Relaxed surfaces of LiNb7O12 (P21/c)

Miller indices refer to the conventional cell with roughly a = 10.9 Å, b = 9.6 Å, c = 10.4 Å, beta = 104.8°. A slab's termination, or an adsorbate's site, needn't be the most stable one. Unless it was free, the lattice is the bulk crystal's, which may come from another functional.

A (010) slab with H added as an adsorbate (1 H, 4 Li, 28 Nb and 48 O atoms, net moment 1 μB), relaxed in r2SCAN with the first 25 atoms held:
81
Lattice="10.2169 0 0 -2.5917 10.3784 0 0 0 24.3298" pbc="T T F"
O 1.742 3.005 6.232
O 6.673 6.013 6.227
O 9.441 1.491 6.255
O -0.923 4.411 6.288
O -1.028 7.461 6.274
O 6.7 8.8 6.267
O -0.37 10.348 6.384
Nb 8.341 5.955 7.059
Nb -1.902 8.997 7.067
Nb 0.9 1.62 7.266
Nb 8.683 2.799 7.42
Nb 0.893 4.295 7.418
Nb 5.848 7.371 7.477
Nb 0.836 10.336 7.883
Li 4.389 4.221 8.082
O 2.688 10.316 8.227
O 2.608 4.43 8.509
O 7.742 4.466 8.524
O -0.119 5.91 8.49
O -2.492 10.33 8.509
O 7.668 1.387 8.585
O 2.755 1.496 8.594
O 5.058 5.879 8.556
O 0.056 8.844 8.579
O 5.035 8.89 8.621
Li 3.299 6.015 9.264
Nb 4.108 10.36 9.53
Nb 6.811 5.979 9.63
Nb 9.56 1.545 9.703
Nb 1.76 3.004 9.724
Nb -0.931 7.387 9.674
Nb 6.908 8.737 9.654
Nb -0.693 4.265 9.765
O 8.554 5.904 10.807
O 5.933 10.319 10.832
O 6.162 1.348 10.899
O 0.991 1.377 10.9
O 3.537 2.91 10.948
O 8.655 2.877 10.927
O 0.96 4.426 10.91
O 0.899 7.36 10.933
O 5.979 7.385 10.885
O -1.652 8.913 10.878
O 3.491 8.945 10.942
O 6.045 4.457 10.956
O 0.881 10.298 10.976
O 3.473 5.947 11.072
Nb 1.844 -0.001 12.038
Nb 4.482 1.542 12.069
Nb 6.85 3.045 12.132
Nb 4.407 4.276 12.12
Nb 1.703 5.969 12.204
Nb 4.24 7.413 12.184
Nb 1.758 8.713 12.152
Li 8.314 6.038 12.587
Nb 6.048 10.336 12.738
O -0.119 8.865 13.144
O 2.68 1.371 13.19
O -0.106 5.859 13.222
O -2.437 10.363 13.242
O 5.253 8.818 13.324
O 2.597 10.291 13.318
O 7.838 1.514 13.388
O 2.63 4.429 13.352
O 7.665 4.471 13.365
O 5.012 5.943 13.428
Li -0.752 4.156 13.625
Nb 0.583 7.322 14.333
Nb 3.597 2.774 14.421
Nb 5.964 4.347 14.453
Nb 6.112 1.694 14.559
Nb 3.152 6.05 14.752
Nb 2.41 9.439 15.115
O 3.578 7.818 15.32
O 4.374 1.134 15.436
O 4.097 4.439 15.543
O 1.469 6.027 15.582
O 6.785 3.065 15.687
O 0.874 8.749 15.793
H 4.915 9.836 15.86
O 4.116 10.372 15.851

A (010) slab with H added as an adsorbate (1 H, 4 Li, 28 Nb and 48 O atoms, net moment 1 μB), relaxed in r2SCAN with the first 25 atoms held:
81
Lattice="10.2169 0 0 -2.5917 10.3784 0 0 0 24.3298" pbc="T T F"
O 1.742 3.005 6.232
O 6.673 6.013 6.227
O 9.441 1.491 6.255
O -0.923 4.411 6.288
O -1.028 7.461 6.274
O 6.7 8.8 6.267
O -0.37 10.348 6.384
Nb 8.341 5.955 7.059
Nb -1.902 8.997 7.067
Nb 0.9 1.62 7.266
Nb 8.683 2.799 7.42
Nb 0.893 4.295 7.418
Nb 5.848 7.371 7.477
Nb 0.836 10.336 7.883
Li 4.389 4.221 8.082
O 2.688 10.316 8.227
O 2.608 4.43 8.509
O 7.742 4.466 8.524
O -0.119 5.91 8.49
O -2.492 10.33 8.509
O 7.668 1.387 8.585
O 2.755 1.496 8.594
O 5.058 5.879 8.556
O 0.056 8.844 8.579
O 5.035 8.89 8.621
Li 3.282 6.016 9.234
Nb 4.169 10.364 9.538
Nb 6.801 5.989 9.62
Nb 1.736 2.988 9.727
Nb -0.702 4.265 9.749
Nb -0.947 7.396 9.669
Nb 6.883 8.783 9.728
Nb 9.529 1.501 9.753
O 6.087 1.391 10.79
O 8.583 2.906 10.835
O 8.547 5.903 10.801
O 3.481 8.847 10.825
O 0.977 1.369 10.929
O 5.932 4.481 10.892
O 5.947 7.384 10.854
O -1.655 8.883 10.939
O 0.843 10.289 10.907
O 3.457 2.856 10.966
O 0.901 4.382 10.962
O 3.35 5.82 11.047
O 0.856 7.322 10.961
O 5.869 10.327 11.044
Nb 4.485 1.474 12.026
Nb 6.794 3.055 12.017
Nb 1.824 8.728 12.044
Nb -0.747 10.357 12.042
Nb 4.329 4.223 12.082
Nb 4.183 7.337 12.065
Nb 1.633 5.939 12.242
Li 8.284 6.164 12.591
Nb 8.616 0.003 13.06
O 7.99 1.783 13.137
O 2.701 1.308 13.198
O 7.568 4.554 13.234
O 5.313 8.592 13.178
O 0.044 8.92 13.199
O 2.749 10.307 13.201
O -2.409 10.347 13.309
O 2.558 4.412 13.43
O 4.838 5.867 13.386
O -0.175 5.958 13.356
Li -0.862 4.155 13.473
Nb 0.781 7.388 14.275
Nb 6.165 1.623 14.423
Nb 3.62 2.678 14.418
Nb 5.971 4.292 14.381
Nb 3.602 8.928 14.457
O 4.95 10.351 14.824
Nb 3.218 5.827 14.908
O 4.466 1.334 15.481
O 6.874 3.012 15.536
O 4.085 7.399 15.509
O 1.83 8.965 15.46
O 4.165 4.293 15.61
H 1.529 9.89 15.608
O 1.591 6.191 15.684

A (010) slab with H added as an adsorbate (1 H, 4 Li, 28 Nb and 48 O atoms, net moment 1 μB), relaxed in r2SCAN with the first 25 atoms held:
81
Lattice="10.2169 0 0 -2.5917 10.3784 0 0 0 24.3298" pbc="T T F"
O 1.742 3.005 6.232
O 6.673 6.013 6.227
O 9.441 1.491 6.255
O -0.923 4.411 6.288
O -1.028 7.461 6.274
O 6.7 8.8 6.267
O -0.37 10.348 6.384
Nb 8.341 5.955 7.059
Nb -1.902 8.997 7.067
Nb 0.9 1.62 7.266
Nb 8.683 2.799 7.42
Nb 0.893 4.295 7.418
Nb 5.848 7.371 7.477
Nb 0.836 10.336 7.883
Li 4.389 4.221 8.082
O 2.688 10.316 8.227
O 2.608 4.43 8.509
O 7.742 4.466 8.524
O -0.119 5.91 8.49
O -2.492 10.33 8.509
O 7.668 1.387 8.585
O 2.755 1.496 8.594
O 5.058 5.879 8.556
O 0.056 8.844 8.579
O 5.035 8.89 8.621
Li 3.283 6.022 9.218
Nb 4.161 10.361 9.539
Nb 6.798 5.989 9.622
Nb 1.734 2.986 9.728
Nb -0.704 4.27 9.728
Nb -0.948 7.399 9.674
Nb 6.882 8.778 9.729
Nb 9.529 1.505 9.754
O 6.079 1.387 10.779
O 8.55 5.896 10.808
O 3.477 8.86 10.823
O 0.977 1.371 10.923
O 8.629 2.924 10.887
O 5.929 4.468 10.866
O 0.861 7.339 10.95
O 5.956 7.376 10.859
O -1.658 8.882 10.937
O 0.842 10.294 10.884
O 3.453 2.858 10.958
O 0.879 4.358 10.993
O 3.354 5.832 11.023
O 5.871 10.323 11.038
Nb 4.474 1.474 12.021
Nb 6.78 3.043 12.003
Nb 1.814 8.745 12.036
Nb -0.738 10.356 12.046
Nb 4.332 4.228 12.068
Nb 4.156 7.339 12.072
Nb 1.65 5.944 12.226
Li 8.219 6.197 12.602
Li -0.789 4.115 12.82
O 7.95 1.748 13.117
Nb 6.024 10.368 13.052
O 2.694 1.316 13.196
O 7.588 4.523 13.193
O 5.299 8.591 13.176
O 0.032 8.921 13.2
O 2.743 10.303 13.205
O -0.188 5.974 13.292
O -2.41 10.349 13.297
O 2.569 4.412 13.409
O 4.87 5.865 13.373
Nb 0.747 7.349 14.254
Nb 6.16 1.623 14.412
Nb 3.624 2.684 14.415
Nb 5.999 4.29 14.357
Nb 3.616 8.939 14.484
O 4.957 10.343 14.836
Nb 3.234 5.832 14.866
O 1.819 8.949 15.422
O 4.455 1.33 15.472
O 6.862 3.007 15.53
O 4.091 7.406 15.512
H 1.508 9.876 15.538
O 4.178 4.307 15.585
O 1.605 6.204 15.651

A (010) slab (4 Li, 28 Nb and 48 O atoms, net moment 2 μB), relaxed in r2SCAN with the first 25 atoms held:
80
Lattice="10.2169 0 0 -2.5917 10.3784 0 0 0 24.3298" pbc="T T F"
O 1.742 3.005 6.232
O 6.673 6.013 6.227
O 9.441 1.491 6.255
O -0.923 4.411 6.288
O -1.028 7.461 6.274
O 6.7 8.8 6.267
O -0.37 10.348 6.384
Nb 8.341 5.955 7.059
Nb -1.902 8.997 7.067
Nb 0.9 1.62 7.266
Nb 8.683 2.799 7.42
Nb 0.893 4.295 7.418
Nb 5.848 7.371 7.477
Nb 0.836 10.336 7.883
Li 4.389 4.221 8.082
O 2.688 10.316 8.227
O 2.608 4.43 8.509
O 7.742 4.466 8.524
O -0.119 5.91 8.49
O -2.492 10.33 8.509
O 7.668 1.387 8.585
O 2.755 1.496 8.594
O 5.058 5.879 8.556
O 0.056 8.844 8.579
O 5.035 8.89 8.621
Li 3.281 6.024 9.21
Nb 4.166 10.36 9.541
Nb 6.8 5.989 9.623
Nb 1.734 2.981 9.73
Nb -0.702 4.269 9.725
Nb -0.948 7.399 9.667
Nb 6.875 8.777 9.733
Nb 9.533 1.499 9.761
O 6.083 1.38 10.813
O 5.959 4.438 10.842
O 8.557 5.898 10.802
O 3.443 8.87 10.815
O 0.975 1.371 10.926
O 3.468 2.858 10.935
O 8.625 2.928 10.886
O 5.959 7.37 10.854
O -1.662 8.883 10.93
O 0.839 10.315 10.89
O 0.884 4.36 10.993
O 3.37 5.836 11.012
O 0.851 7.341 10.966
O 5.859 10.316 11.044
Nb 4.464 1.479 12.04
Nb 6.794 3.027 12.004
Nb 4.357 4.227 12.044
Nb 1.788 8.754 12.038
Nb 4.123 7.36 12.067
Nb -0.746 10.322 12.061
Nb 1.67 5.948 12.233
Li 8.293 6.225 12.593
Li -0.732 4.119 12.763
O 7.959 1.745 13.118
Nb 5.997 10.347 13.065
O 2.673 1.321 13.198
O 7.642 4.542 13.157
O 5.254 8.591 13.182
O -0.016 8.889 13.203
O 2.739 10.313 13.222
O -0.144 5.947 13.312
O 4.941 5.852 13.315
O -2.434 10.319 13.294
O 2.594 4.407 13.373
Nb 3.588 2.726 14.346
Nb 6.06 4.361 14.291
Nb 0.749 7.346 14.312
Nb 6.201 1.61 14.482
Nb 3.539 8.928 14.545
Nb 3.269 5.855 14.853
O 4.921 10.376 14.86
O 1.863 8.739 15.278
O 4.533 1.521 15.478
O 6.839 3.068 15.52
O 4.244 4.329 15.519
O 4.177 7.372 15.506
O 1.622 6.079 15.645
